Relaxed structures from a DFT study of Al substituting for Ni at the Σ3 (111)[1-10] symmetric tilt grain boundary in CsCl-type NiAl

They can include metastable forms and reference structures, such as a clean host or a free molecule. Learned potentials proposed many of the starting structures, and made any amorphous part.

A periodic cell (65 Al and 63 Ni atoms), relaxed in r2SCAN with the first 20 atoms held:
128
Lattice="8.0999 0 0 4.05 7.0148 0 0 0 27.1272" pbc="T T T"
Al 1.012 0.585 0
Al 5.062 0.585 0
Al 3.037 4.092 0
Al 7.087 4.092 0
Ni 5.062 2.923 1.181
Ni 9.112 2.923 1.181
Ni 7.087 6.43 1.181
Ni 11.137 6.43 1.181
Al 3.037 1.754 1.759
Al 7.087 1.754 1.759
Al 5.062 5.261 1.759
Al 9.112 5.261 1.759
Al 3.037 1.754 25.368
Al 7.087 1.754 25.368
Al 5.062 5.261 25.368
Al 9.112 5.261 25.368
Ni 5.062 2.923 25.946
Ni 9.112 2.923 25.946
Ni 7.087 6.43 25.946
Ni 11.137 6.43 25.946
Ni 1.013 0.585 2.575
Ni 5.063 0.585 2.576
Ni 3.038 4.093 2.577
Ni 7.088 4.093 2.576
Al 5.066 2.925 3.52
Al 9.116 2.926 3.518
Al 7.091 6.432 3.518
Al 11.141 6.433 3.519
Ni 3.042 1.757 4.276
Ni 7.092 1.757 4.276
Ni 5.067 5.264 4.276
Ni 9.117 5.264 4.273
Al 1.018 0.588 5.092
Al 5.068 0.591 5.102
Al 3.046 4.095 5.102
Al 7.091 4.095 5.102
Ni 5.07 2.928 5.974
Ni 9.121 2.926 5.966
Ni 7.094 6.436 5.966
Ni 11.148 6.437 5.966
Al 9.12 5.266 6.732
Al 3.048 1.76 6.762
Al 7.092 1.761 6.761
Al 5.07 5.263 6.761
Ni 1.02 0.589 7.54
Ni 5.071 0.576 7.578
Ni 3.034 4.104 7.578
Ni 7.107 4.104 7.578
Al 5.071 2.928 8.42
Al 9.121 2.922 8.448
Al 7.091 6.439 8.448
Al 11.151 6.438 8.448
Ni 3.053 1.763 9.239
Ni 7.09 1.763 9.236
Ni 5.071 5.259 9.237
Ni 9.121 5.266 9.154
Al 1.023 0.591 9.946
Al 5.073 0.554 10.03
Al 3.016 4.117 10.03
Al 7.13 4.117 10.03
Ni 5.075 2.93 10.885
Ni 9.126 2.836 11.092
Ni 7.018 6.486 11.092
Ni 11.234 6.486 11.093
Al 3.165 1.828 11.719
Al 6.985 1.828 11.717
Al 5.075 5.135 11.717
Al 9.126 5.269 11.688
Ni 5.075 0.58 12.396
Ni 3.039 4.106 12.396
Ni 7.111 4.106 12.396
Al 1.024 0.592 12.506
Al 5.075 2.93 13.582
Al 9.126 3.086 13.633
Al 7.235 6.361 13.633
Al 11.015 6.36 13.633
Ni 1.027 0.593 14.759
Ni 5.075 0.591 14.782
Ni 3.05 4.101 14.782
Ni 7.102 4.101 14.782
Al 3.051 1.762 15.331
Al 7.1 1.761 15.329
Al 5.075 5.269 15.329
Al 9.125 5.269 15.445
Ni 5.076 2.931 16.167
Ni 9.125 2.91 16.174
Ni 7.082 6.448 16.174
Ni 11.168 6.448 16.174
Al 1.023 0.591 17.125
Al 5.073 0.588 17.119
Al 3.045 4.099 17.119
Al 7.1 4.1 17.119
Ni 3.047 1.76 17.866
Ni 7.096 1.76 17.865
Ni 5.072 5.266 17.865
Ni 9.121 5.266 17.926
Al 5.071 2.928 18.694
Al 9.121 2.923 18.702
Al 7.092 6.438 18.702
Al 11.15 6.438 18.702
Ni 1.02 0.589 19.568
Ni 5.07 0.59 19.561
Ni 3.045 4.096 19.561
Ni 7.094 4.096 19.561
Al 3.045 1.758 20.36
Al 7.094 1.759 20.359
Al 5.07 5.265 20.359
Al 9.12 5.266 20.377
Ni 5.07 2.928 21.158
Ni 9.12 2.924 21.169
Ni 7.092 6.436 21.169
Ni 11.147 6.436 21.168
Al 1.018 0.588 22.029
Al 5.068 0.59 22.026
Al 3.044 4.095 22.026
Al 7.092 4.095 22.026
Ni 3.042 1.757 22.847
Ni 7.092 1.757 22.847
Ni 5.067 5.264 22.847
Ni 9.117 5.264 22.85
Al 5.066 2.925 23.608
Al 9.116 2.925 23.611
Al 7.091 6.433 23.611
Al 11.141 6.433 23.61
Ni 7.087 4.092 24.55
Ni 1.013 0.585 24.553
Ni 5.063 0.586 24.55
Ni 3.038 4.092 24.55

A periodic cell (65 Al and 63 Ni atoms), relaxed in r2SCAN with the first 20 atoms held:
128
Lattice="8.0999 0 0 4.05 7.0148 0 0 0 27.1272" pbc="T T T"
Al 1.012 0.585 0
Al 5.062 0.585 0
Al 3.037 4.092 0
Al 7.087 4.092 0
Ni 5.062 2.923 1.181
Ni 9.112 2.923 1.181
Ni 7.087 6.43 1.181
Ni 11.137 6.43 1.181
Al 3.037 1.754 1.759
Al 7.087 1.754 1.759
Al 5.062 5.261 1.759
Al 9.112 5.261 1.759
Al 3.037 1.754 25.368
Al 7.087 1.754 25.368
Al 5.062 5.261 25.368
Al 9.112 5.261 25.368
Ni 5.062 2.923 25.946
Ni 9.112 2.923 25.946
Ni 7.087 6.43 25.946
Ni 11.137 6.43 25.946
Ni 1.013 0.585 2.578
Ni 5.063 0.583 2.576
Ni 3.036 4.093 2.577
Ni 7.089 4.093 2.577
Al 5.066 2.925 3.516
Al 9.116 2.923 3.523
Al 7.089 6.434 3.523
Al 11.143 6.434 3.523
Ni 3.043 1.757 4.289
Ni 7.093 1.756 4.288
Ni 5.067 5.265 4.288
Ni 9.117 5.264 4.262
Al 1.019 0.589 5.106
Al 5.069 0.585 5.102
Al 3.04 4.098 5.103
Al 7.097 4.098 5.103
Ni 5.071 2.928 5.955
Ni 9.121 2.917 5.979
Ni 7.086 6.441 5.978
Ni 11.156 6.441 5.979
Al 9.12 5.266 6.74
Al 3.046 1.759 6.78
Al 7.095 1.759 6.78
Al 5.071 5.265 6.78
Ni 1.021 0.59 7.588
Ni 5.071 0.581 7.567
Ni 3.038 4.102 7.567
Ni 7.103 4.101 7.567
Al 5.071 2.928 8.383
Al 9.121 2.909 8.444
Al 7.08 6.445 8.444
Al 11.163 6.445 8.444
Ni 9.122 5.267 9.182
Ni 3.058 1.766 9.302
Ni 7.085 1.766 9.302
Ni 5.072 5.253 9.302
Al 5.073 0.506 10
Al 2.974 4.141 10
Al 7.172 4.141 10.001
Al 1.023 0.591 10.055
Al 5.075 2.93 11.043
Ni 9.125 2.926 11
Ni 7.096 6.44 11
Ni 11.153 6.44 11.001
Al 9.124 5.268 11.795
Al 2.969 1.714 11.886
Al 7.181 1.714 11.887
Al 5.075 5.362 11.887
Ni 1.025 0.592 12.435
Ni 5.074 0.652 12.351
Ni 3.102 4.069 12.351
Ni 7.047 4.069 12.351
Al 9.124 2.964 13.591
Al 7.129 6.42 13.591
Al 11.12 6.421 13.591
Al 5.074 2.93 13.688
Ni 5.075 0.59 14.749
Ni 3.048 4.101 14.749
Ni 7.102 4.101 14.749
Ni 1.025 0.592 14.767
Al 9.124 5.268 15.348
Al 3.046 1.759 15.353
Al 7.104 1.759 15.353
Al 5.075 5.273 15.353
Ni 5.075 2.93 16.186
Ni 9.124 2.932 16.159
Ni 7.1 6.437 16.159
Ni 11.148 6.437 16.159
Al 1.022 0.591 17.108
Al 5.072 0.587 17.099
Al 3.044 4.099 17.1
Al 7.1 4.1 17.1
Ni 3.048 1.76 17.871
Ni 7.094 1.76 17.871
Ni 5.07 5.264 17.871
Ni 9.121 5.266 17.874
Al 5.07 2.928 18.697
Al 9.12 2.927 18.689
Al 7.095 6.435 18.689
Al 11.146 6.435 18.69
Ni 1.019 0.589 19.552
Ni 5.069 0.587 19.551
Ni 3.042 4.097 19.551
Ni 7.096 4.097 19.552
Al 3.044 1.758 20.356
Al 7.094 1.758 20.356
Al 5.069 5.266 20.356
Al 9.119 5.266 20.358
Ni 5.069 2.927 21.161
Ni 9.119 2.927 21.16
Ni 7.095 6.435 21.16
Ni 11.144 6.435 21.16
Al 1.018 0.588 22.02
Al 5.068 0.588 22.021
Al 3.043 4.096 22.021
Al 7.093 4.096 22.021
Ni 3.042 1.757 22.843
Ni 7.092 1.757 22.843
Ni 5.067 5.264 22.843
Ni 9.117 5.264 22.843
Al 5.066 2.925 23.608
Al 9.115 2.925 23.607
Al 7.091 6.432 23.607
Al 11.14 6.432 23.607
Ni 1.013 0.585 24.548
Ni 5.063 0.585 24.548
Ni 3.038 4.092 24.548
Ni 7.088 4.093 24.548

A periodic cell (64 Al and 64 Ni atoms), relaxed in r2SCAN with the first 20 atoms held:
128
Lattice="8.0999 0 0 4.05 7.0148 0 0 0 27.1272" pbc="T T T"
Al 1.012 0.585 0
Al 5.062 0.585 0
Al 3.037 4.092 0
Al 7.087 4.092 0
Ni 5.062 2.923 1.181
Ni 9.112 2.923 1.181
Ni 7.087 6.43 1.181
Ni 11.137 6.43 1.181
Al 3.037 1.754 1.759
Al 7.087 1.754 1.759
Al 5.062 5.261 1.759
Al 9.112 5.261 1.759
Al 3.037 1.754 25.368
Al 7.087 1.754 25.368
Al 5.062 5.261 25.368
Al 9.112 5.261 25.368
Ni 5.062 2.923 25.946
Ni 9.112 2.923 25.946
Ni 7.087 6.43 25.946
Ni 11.137 6.43 25.946
Ni 1.013 0.585 2.583
Ni 5.063 0.585 2.583
Ni 3.038 4.092 2.583
Ni 7.088 4.092 2.583
Al 5.066 2.925 3.524
Al 9.116 2.925 3.524
Al 7.091 6.432 3.524
Al 11.14 6.432 3.524
Ni 3.042 1.757 4.29
Ni 7.092 1.757 4.29
Ni 5.067 5.264 4.29
Ni 9.117 5.264 4.291
Al 1.018 0.588 5.114
Al 5.068 0.588 5.115
Al 3.043 4.095 5.115
Al 7.093 4.095 5.115
Ni 5.069 2.927 5.976
Ni 9.119 2.927 5.975
Ni 7.094 6.435 5.975
Ni 11.144 6.435 5.975
Al 3.044 1.758 6.782
Al 7.094 1.758 6.782
Al 5.069 5.265 6.782
Al 9.119 5.265 6.782
Ni 1.019 0.588 7.588
Ni 5.069 0.588 7.588
Ni 3.043 4.096 7.588
Ni 7.094 4.096 7.588
Al 5.07 2.928 8.449
Al 9.12 2.928 8.449
Al 7.095 6.435 8.449
Al 11.145 6.435 8.449
Ni 3.046 1.759 9.274
Ni 7.096 1.759 9.274
Ni 5.071 5.266 9.274
Ni 9.121 5.266 9.274
Al 1.022 0.591 10.04
Al 5.072 0.591 10.04
Al 3.047 4.098 10.04
Al 7.097 4.098 10.04
Ni 5.075 2.931 10.981
Ni 9.125 2.931 10.981
Ni 7.101 6.438 10.981
Ni 11.15 6.438 10.981
Al 3.051 1.762 11.805
Al 7.101 1.762 11.806
Al 5.076 5.269 11.805
Al 9.126 5.269 11.807
Ni 1.026 0.593 12.382
Ni 5.076 0.592 12.382
Ni 3.051 4.101 12.382
Ni 7.102 4.101 12.382
Al 5.075 2.93 13.563
Al 9.124 2.93 13.564
Al 7.1 6.437 13.564
Al 11.149 6.437 13.564
Ni 1.026 0.593 14.745
Ni 5.077 0.593 14.746
Ni 3.052 4.1 14.746
Ni 7.102 4.1 14.746
Al 3.051 1.762 15.322
Al 7.101 1.762 15.322
Al 5.076 5.269 15.322
Al 9.126 5.269 15.321
Ni 5.075 2.93 16.147
Ni 9.125 2.93 16.146
Ni 7.1 6.438 16.146
Ni 11.15 6.438 16.146
Al 1.022 0.591 17.087
Al 5.072 0.59 17.088
Al 3.047 4.098 17.088
Al 7.098 4.098 17.088
Ni 3.046 1.759 17.853
Ni 7.096 1.759 17.853
Ni 5.071 5.266 17.853
Ni 9.121 5.266 17.854
Al 5.07 2.928 18.678
Al 9.12 2.928 18.678
Al 7.095 6.435 18.678
Al 11.145 6.435 18.678
Ni 1.019 0.588 19.539
Ni 5.069 0.588 19.539
Ni 3.043 4.096 19.539
Ni 7.094 4.096 19.539
Al 3.044 1.758 20.345
Al 7.094 1.758 20.345
Al 5.069 5.265 20.345
Al 9.119 5.265 20.345
Ni 5.069 2.927 21.152
Ni 9.119 2.927 21.152
Ni 7.094 6.435 21.152
Ni 11.144 6.435 21.152
Al 1.018 0.588 22.013
Al 5.068 0.588 22.013
Al 3.043 4.095 22.013
Al 7.093 4.095 22.013
Ni 3.042 1.757 22.837
Ni 7.092 1.757 22.837
Ni 5.067 5.264 22.837
Ni 9.117 5.264 22.837
Al 5.066 2.925 23.603
Al 9.116 2.925 23.603
Al 7.091 6.432 23.603
Al 11.141 6.433 23.603
Ni 1.013 0.585 24.545
Ni 5.063 0.585 24.545
Ni 3.038 4.092 24.544
Ni 7.088 4.092 24.544

A slab (65 Al and 63 Ni atoms), relaxed in r2SCAN with the first 20 atoms held:
128
Lattice="8.0999 0 0 4.05 7.0148 0 0 0 38.69" pbc="T T F"
Al 3.035 1.76 18.097
Al 7.085 1.76 18.097
Al 5.06 5.267 18.097
Al 9.11 5.267 18.097
Ni 5.06 2.929 18.69
Ni 9.11 2.929 18.69
Ni 7.085 6.436 18.69
Ni 11.135 6.436 18.69
Al 1.01 0.59 19.867
Al 5.06 0.59 19.867
Al 3.035 4.098 19.867
Al 7.085 4.098 19.867
Ni 5.06 2.929 21.057
Ni 9.11 2.929 21.057
Ni 7.085 6.436 21.057
Ni 11.135 6.436 21.057
Al 3.035 1.76 21.625
Al 7.085 1.76 21.625
Al 5.06 5.267 21.625
Al 9.11 5.267 21.625
Al 5.049 2.92 6.523
Al 9.099 2.92 6.524
Al 7.074 6.428 6.524
Al 11.124 6.428 6.524
Ni 0.999 0.579 7.367
Ni 5.049 0.579 7.367
Ni 3.023 4.086 7.367
Ni 7.073 4.086 7.367
Al 3.024 1.748 8.041
Al 7.074 1.748 8.041
Al 5.049 5.256 8.041
Al 9.099 5.256 8.041
Ni 5.049 2.917 8.957
Ni 9.099 2.917 8.957
Ni 7.074 6.425 8.957
Ni 11.124 6.425 8.957
Al 1 0.581 9.782
Al 5.05 0.581 9.782
Al 3.025 4.088 9.782
Al 7.075 4.088 9.782
Ni 3.026 1.751 10.592
Ni 7.076 1.751 10.592
Ni 5.051 5.259 10.592
Ni 9.101 5.258 10.592
Al 5.051 2.92 11.423
Al 9.101 2.92 11.423
Al 7.077 6.428 11.423
Al 11.126 6.428 11.423
Ni 1.002 0.585 12.27
Ni 5.052 0.585 12.271
Ni 3.027 4.093 12.271
Ni 7.077 4.093 12.271
Al 3.028 1.754 13.084
Al 7.078 1.754 13.084
Al 5.053 5.261 13.084
Al 9.103 5.261 13.084
Ni 5.053 2.922 13.887
Ni 9.103 2.922 13.886
Ni 7.078 6.429 13.886
Ni 11.128 6.429 13.887
Al 1.005 0.586 14.751
Al 5.055 0.586 14.751
Al 3.03 4.093 14.751
Al 7.08 4.093 14.751
Ni 3.03 1.755 15.569
Ni 7.081 1.755 15.569
Ni 5.056 5.263 15.569
Ni 9.106 5.263 15.569
Al 5.057 2.925 16.343
Al 9.107 2.925 16.342
Al 7.082 6.433 16.342
Al 11.132 6.433 16.342
Ni 1.009 0.59 17.282
Ni 5.059 0.59 17.284
Ni 3.034 4.097 17.283
Ni 7.084 4.097 17.283
Ni 1.01 0.589 22.467
Ni 5.06 0.588 22.459
Ni 3.034 4.097 22.459
Ni 7.086 4.097 22.459
Al 5.061 2.925 23.394
Al 9.111 2.927 23.401
Al 7.087 6.432 23.401
Al 11.134 6.432 23.401
Ni 3.038 1.757 24.145
Ni 7.084 1.756 24.146
Ni 5.061 5.26 24.145
Ni 9.111 5.263 24.151
Al 1.011 0.586 24.987
Al 5.061 0.582 24.996
Al 3.033 4.095 24.995
Al 7.089 4.095 24.995
Ni 5.061 2.925 25.829
Ni 9.111 2.92 25.853
Ni 7.082 6.434 25.852
Ni 11.14 6.434 25.852
Al 3.04 1.756 26.635
Al 7.083 1.756 26.635
Al 5.062 5.257 26.636
Al 9.111 5.261 26.655
Ni 1.012 0.585 27.473
Ni 5.062 0.596 27.487
Ni 3.047 4.085 27.487
Ni 7.076 4.085 27.487
Al 5.062 2.923 28.335
Al 9.112 2.935 28.326
Al 7.098 6.423 28.326
Al 11.126 6.423 28.325
Ni 3.01 1.736 29.099
Ni 7.114 1.736 29.099
Ni 5.062 5.291 29.1
Ni 9.112 5.26 29.146
Al 1.012 0.584 29.913
Al 5.062 0.646 29.942
Al 3.089 4.061 29.943
Al 7.035 4.061 29.943
Ni 9.113 2.938 30.828
Ni 7.102 6.42 30.829
Ni 11.123 6.42 30.828
Al 9.113 5.259 31.618
Al 3.007 1.735 31.654
Al 7.118 1.735 31.655
Al 5.063 5.295 31.656
Ni 1.013 0.583 32.182
Ni 5.062 0.579 32.235
Ni 3.035 4.092 32.237
Ni 7.091 4.092 32.236
Al 5.063 2.921 32.734

A slab (65 Al and 63 Ni atoms), relaxed in r2SCAN with the first 20 atoms held:
128
Lattice="8.0999 0 0 4.05 7.0148 0 0 0 38.69" pbc="T T F"
Al 3.035 1.76 18.097
Al 7.085 1.76 18.097
Al 5.06 5.267 18.097
Al 9.11 5.267 18.097
Ni 5.06 2.929 18.69
Ni 9.11 2.929 18.69
Ni 7.085 6.436 18.69
Ni 11.135 6.436 18.69
Al 1.01 0.59 19.867
Al 5.06 0.59 19.867
Al 3.035 4.098 19.867
Al 7.085 4.098 19.867
Ni 5.06 2.929 21.057
Ni 9.11 2.929 21.057
Ni 7.085 6.436 21.057
Ni 11.135 6.436 21.057
Al 3.035 1.76 21.625
Al 7.085 1.76 21.625
Al 5.06 5.267 21.625
Al 9.11 5.267 21.625
Al 1.011 0.605 5.181
Al 9.104 3.018 6.442
Al 7.154 6.384 6.446
Al 11.057 6.385 6.447
Al 5.055 2.922 6.547
Ni 5.054 0.587 7.374
Ni 3.036 4.085 7.377
Ni 7.074 4.085 7.378
Ni 1.004 0.575 7.481
Al 3.031 1.751 8.031
Al 7.078 1.752 8.031
Al 5.055 5.253 8.034
Al 9.105 5.259 8.076
Ni 9.105 2.91 8.929
Ni 7.07 6.432 8.932
Ni 11.14 6.433 8.934
Ni 5.055 2.918 8.98
Al 5.055 0.57 9.775
Al 3.019 4.096 9.777
Al 7.092 4.096 9.777
Al 1.006 0.584 9.851
Ni 3.036 1.756 10.575
Ni 7.075 1.756 10.575
Ni 5.056 5.254 10.574
Ni 9.106 5.262 10.626
Al 5.056 2.922 11.431
Al 9.106 2.917 11.422
Al 7.076 6.432 11.422
Al 11.136 6.432 11.423
Ni 1.006 0.587 12.296
Ni 5.056 0.583 12.256
Ni 3.029 4.096 12.257
Ni 7.084 4.096 12.257
Al 3.033 1.756 13.083
Al 7.08 1.756 13.083
Al 5.057 5.261 13.082
Al 9.107 5.262 13.094
Ni 5.057 2.924 13.883
Ni 9.107 2.921 13.891
Ni 7.08 6.432 13.891
Ni 11.134 6.432 13.891
Al 5.058 0.589 14.745
Al 3.035 4.093 14.745
Al 7.081 4.093 14.745
Al 1.008 0.587 14.754
Ni 3.034 1.757 15.577
Ni 7.083 1.756 15.577
Ni 5.058 5.263 15.578
Ni 9.108 5.263 15.565
Al 5.059 2.926 16.339
Al 9.109 2.929 16.342
Al 7.087 6.432 16.341
Al 11.131 6.432 16.341
Ni 1.01 0.59 17.276
Ni 5.06 0.59 17.281
Ni 3.035 4.097 17.281
Ni 7.084 4.097 17.281
Ni 1.01 0.59 22.463
Ni 5.06 0.59 22.46
Ni 3.036 4.097 22.461
Ni 7.084 4.097 22.461
Al 5.06 2.926 23.401
Al 9.11 2.926 23.395
Al 7.085 6.434 23.395
Al 11.135 6.434 23.395
Ni 3.031 1.754 24.161
Ni 7.089 1.754 24.161
Ni 5.06 5.268 24.159
Ni 9.11 5.263 24.154
Al 1.01 0.587 25.001
Al 5.06 0.59 24.989
Al 3.039 4.093 24.989
Al 7.082 4.093 24.989
Ni 9.11 2.922 25.837
Ni 7.082 6.435 25.837
Ni 11.138 6.435 25.837
Ni 5.06 2.926 25.861
Al 9.11 5.262 26.639
Al 3.034 1.754 26.661
Al 7.087 1.754 26.661
Al 5.06 5.265 26.66
Ni 1.011 0.586 27.496
Ni 5.061 0.58 27.461
Ni 3.031 4.095 27.461
Ni 7.09 4.095 27.461
Al 5.061 2.924 28.338
Al 9.111 2.916 28.32
Al 7.079 6.435 28.32
Al 11.142 6.435 28.32
Ni 9.111 5.261 29.103
Ni 3.01 1.739 29.159
Ni 7.111 1.739 29.159
Ni 5.061 5.291 29.159
Al 5.061 0.584 29.897
Al 3.035 4.093 29.898
Al 7.087 4.093 29.898
Al 1.011 0.585 30.058
Ni 5.061 2.922 30.84
Ni 9.111 2.938 30.811
Ni 7.099 6.422 30.811
Ni 11.122 6.422 30.811
Al 3.008 1.737 31.661
Al 7.114 1.737 31.661
Al 5.061 5.294 31.66
Al 9.111 5.261 31.676
Ni 5.061 0.599 32.156
Ni 3.048 4.084 32.156
Ni 7.073 4.084 32.156

A slab (65 Al and 63 Ni atoms), relaxed in r2SCAN with the first 20 atoms held:
128
Lattice="8.0999 0 0 4.05 7.0148 0 0 0 38.69" pbc="T T F"
Al 3.035 1.76 18.097
Al 7.085 1.76 18.097
Al 5.06 5.267 18.097
Al 9.11 5.267 18.097
Ni 5.06 2.929 18.69
Ni 9.11 2.929 18.69
Ni 7.085 6.436 18.69
Ni 11.135 6.436 18.69
Al 1.01 0.59 19.867
Al 5.06 0.59 19.867
Al 3.035 4.098 19.867
Al 7.085 4.098 19.867
Ni 5.06 2.929 21.057
Ni 9.11 2.929 21.057
Ni 7.085 6.436 21.057
Ni 11.135 6.436 21.057
Al 3.035 1.76 21.625
Al 7.085 1.76 21.625
Al 5.06 5.267 21.625
Al 9.11 5.267 21.625
Al 5.061 2.925 6.524
Al 9.11 2.925 6.523
Al 7.085 6.432 6.523
Al 11.136 6.432 6.523
Ni 1.011 0.583 7.367
Ni 5.061 0.583 7.367
Ni 3.035 4.09 7.367
Ni 7.085 4.09 7.367
Al 3.035 1.753 8.04
Al 7.086 1.753 8.04
Al 5.061 5.26 8.04
Al 9.111 5.26 8.04
Ni 5.061 2.922 8.956
Ni 9.11 2.922 8.956
Ni 7.085 6.429 8.956
Ni 11.136 6.429 8.956
Al 1.01 0.585 9.781
Al 5.06 0.585 9.781
Al 3.035 4.092 9.781
Al 7.085 4.092 9.781
Ni 3.035 1.755 10.591
Ni 7.085 1.755 10.591
Ni 5.06 5.262 10.591
Ni 9.11 5.262 10.591
Al 5.06 2.924 11.422
Al 9.11 2.924 11.422
Al 7.085 6.431 11.422
Al 11.135 6.431 11.422
Ni 1.01 0.589 12.27
Ni 5.06 0.589 12.269
Ni 3.035 4.096 12.27
Ni 7.085 4.096 12.27
Al 3.035 1.757 13.083
Al 7.085 1.757 13.083
Al 5.06 5.264 13.083
Al 9.11 5.264 13.083
Ni 5.06 2.925 13.886
Ni 9.11 2.925 13.886
Ni 7.085 6.432 13.886
Ni 11.135 6.432 13.886
Al 1.01 0.588 14.75
Al 5.06 0.588 14.75
Al 3.035 4.095 14.75
Al 7.085 4.095 14.75
Ni 3.035 1.757 15.568
Ni 7.085 1.757 15.568
Ni 5.06 5.264 15.568
Ni 9.11 5.265 15.569
Al 5.06 2.927 16.342
Al 9.11 2.927 16.342
Al 7.085 6.434 16.342
Al 11.135 6.434 16.342
Ni 1.01 0.59 17.282
Ni 5.06 0.59 17.282
Ni 3.035 4.098 17.282
Ni 7.085 4.098 17.282
Ni 1.01 0.59 22.454
Ni 5.06 0.591 22.459
Ni 3.036 4.097 22.459
Ni 7.084 4.097 22.459
Al 5.06 2.927 23.405
Al 9.11 2.927 23.397
Al 7.085 6.434 23.398
Al 11.134 6.434 23.398
Ni 3.033 1.756 24.153
Ni 7.087 1.756 24.153
Ni 5.06 5.267 24.153
Ni 9.11 5.264 24.151
Al 1.01 0.588 24.985
Al 5.06 0.594 24.989
Al 3.039 4.093 24.99
Al 7.08 4.093 24.99
Ni 9.11 2.921 25.845
Ni 7.08 6.438 25.846
Ni 11.14 6.438 25.846
Ni 5.06 2.928 25.876
Al 9.11 5.264 26.618
Al 3.036 1.757 26.659
Al 7.083 1.757 26.659
Al 5.06 5.263 26.659
Ni 1.01 0.588 27.451
Ni 5.06 0.577 27.469
Ni 3.025 4.1 27.471
Ni 7.094 4.101 27.471
Al 5.06 2.926 28.331
Al 9.11 2.918 28.344
Al 7.078 6.437 28.344
Al 11.141 6.437 28.344
Ni 9.11 5.263 29.032
Ni 3.034 1.756 29.161
Ni 7.086 1.756 29.161
Ni 5.06 5.266 29.164
Al 5.06 0.55 29.918
Al 1.01 0.589 29.871
Al 3.002 4.115 29.919
Al 7.117 4.115 29.919
Ni 5.06 2.924 30.796
Ni 9.11 2.83 30.955
Ni 7.002 6.479 30.954
Ni 11.217 6.479 30.954
Al 3.141 1.817 31.648
Al 6.979 1.817 31.648
Al 9.11 5.264 31.588
Al 5.06 5.139 31.651
Ni 5.06 0.554 32.195
Ni 3.004 4.111 32.196
Ni 7.115 4.111 32.196
Al 1.01 0.584 32.495

A slab (65 Al and 63 Ni atoms), relaxed in r2SCAN with the first 20 atoms held:
128
Lattice="8.0999 0 0 4.05 7.0148 0 0 0 38.69" pbc="T T F"
Al 3.035 1.76 18.097
Al 7.085 1.76 18.097
Al 5.06 5.267 18.097
Al 9.11 5.267 18.097
Ni 5.06 2.929 18.69
Ni 9.11 2.929 18.69
Ni 7.085 6.436 18.69
Ni 11.135 6.436 18.69
Al 1.01 0.59 19.867
Al 5.06 0.59 19.867
Al 3.035 4.098 19.867
Al 7.085 4.098 19.867
Ni 5.06 2.929 21.057
Ni 9.11 2.929 21.057
Ni 7.085 6.436 21.057
Ni 11.135 6.436 21.057
Al 3.035 1.76 21.625
Al 7.085 1.76 21.625
Al 5.06 5.267 21.625
Al 9.11 5.267 21.625
Al 7.083 1.754 5.725
Al 4.911 3.013 6.465
Al 9.257 3.013 6.465
Al 11.134 6.262 6.465
Al 7.085 6.437 6.578
Ni 0.919 0.64 7.244
Ni 5.152 0.641 7.243
Ni 7.085 3.989 7.245
Ni 3.034 4.094 7.393
Al 3.035 1.723 8.054
Al 5.088 5.281 8.054
Al 9.081 5.281 8.054
Al 7.084 1.757 8.308
Ni 5.032 2.942 8.913
Ni 9.136 2.942 8.913
Ni 11.134 6.402 8.912
Ni 7.084 6.43 9.013
Al 1.01 0.588 9.754
Al 5.059 0.588 9.753
Al 3.035 4.095 9.795
Al 7.084 4.094 9.754
Ni 3.035 1.754 10.596
Ni 5.064 5.268 10.594
Ni 9.105 5.268 10.594
Ni 7.085 1.758 10.683
Al 5.056 2.929 11.411
Al 9.114 2.929 11.411
Al 7.085 6.435 11.434
Al 11.135 6.43 11.412
Ni 1.007 0.592 12.262
Ni 5.062 0.592 12.262
Ni 3.035 4.099 12.256
Ni 7.085 4.095 12.263
Al 3.035 1.759 13.086
Al 7.084 1.759 13.115
Al 5.06 5.267 13.086
Al 9.109 5.267 13.086
Ni 5.055 2.93 13.885
Ni 9.114 2.93 13.885
Ni 7.084 6.434 13.883
Ni 11.134 6.429 13.885
Al 1.01 0.59 14.747
Al 5.06 0.59 14.746
Al 3.035 4.097 14.747
Al 7.084 4.097 14.747
Ni 3.035 1.758 15.574
Ni 7.085 1.758 15.588
Ni 5.06 5.266 15.574
Ni 9.109 5.266 15.574
Al 5.058 2.928 16.34
Al 9.112 2.929 16.34
Al 7.085 6.435 16.339
Al 11.135 6.433 16.34
Ni 1.01 0.591 17.278
Ni 5.061 0.59 17.278
Ni 3.035 4.098 17.281
Ni 7.085 4.097 17.277
Ni 1.01 0.59 22.464
Ni 5.06 0.59 22.462
Ni 3.036 4.097 22.462
Ni 7.084 4.097 22.462
Al 5.06 2.927 23.401
Al 9.11 2.927 23.396
Al 7.085 6.434 23.396
Al 11.135 6.434 23.395
Ni 3.031 1.754 24.162
Ni 7.089 1.754 24.161
Ni 5.06 5.268 24.16
Ni 9.11 5.263 24.156
Al 1.01 0.587 25.002
Al 5.06 0.59 24.99
Al 3.038 4.093 24.989
Al 7.082 4.093 24.989
Ni 9.11 2.922 25.838
Ni 7.082 6.435 25.839
Ni 11.138 6.435 25.838
Ni 5.06 2.926 25.861
Al 9.11 5.263 26.641
Al 3.033 1.754 26.663
Al 7.087 1.754 26.663
Al 5.06 5.265 26.662
Ni 1.01 0.586 27.498
Ni 5.06 0.58 27.462
Ni 3.03 4.096 27.462
Ni 7.09 4.096 27.462
Al 5.06 2.925 28.339
Al 9.11 2.917 28.322
Al 7.079 6.436 28.322
Al 11.141 6.436 28.322
Ni 9.11 5.262 29.106
Ni 3.01 1.74 29.161
Ni 7.111 1.74 29.161
Ni 5.06 5.291 29.16
Al 5.06 0.584 29.899
Al 3.034 4.094 29.899
Al 7.086 4.094 29.899
Al 1.01 0.586 30.061
Ni 5.06 2.923 30.84
Ni 9.11 2.938 30.813
Ni 7.099 6.423 30.813
Ni 11.122 6.423 30.813
Al 3.008 1.739 31.663
Al 7.112 1.738 31.663
Al 5.06 5.293 31.663
Al 9.11 5.261 31.678
Ni 5.06 0.601 32.157
Ni 3.049 4.084 32.158
Ni 7.071 4.084 32.158
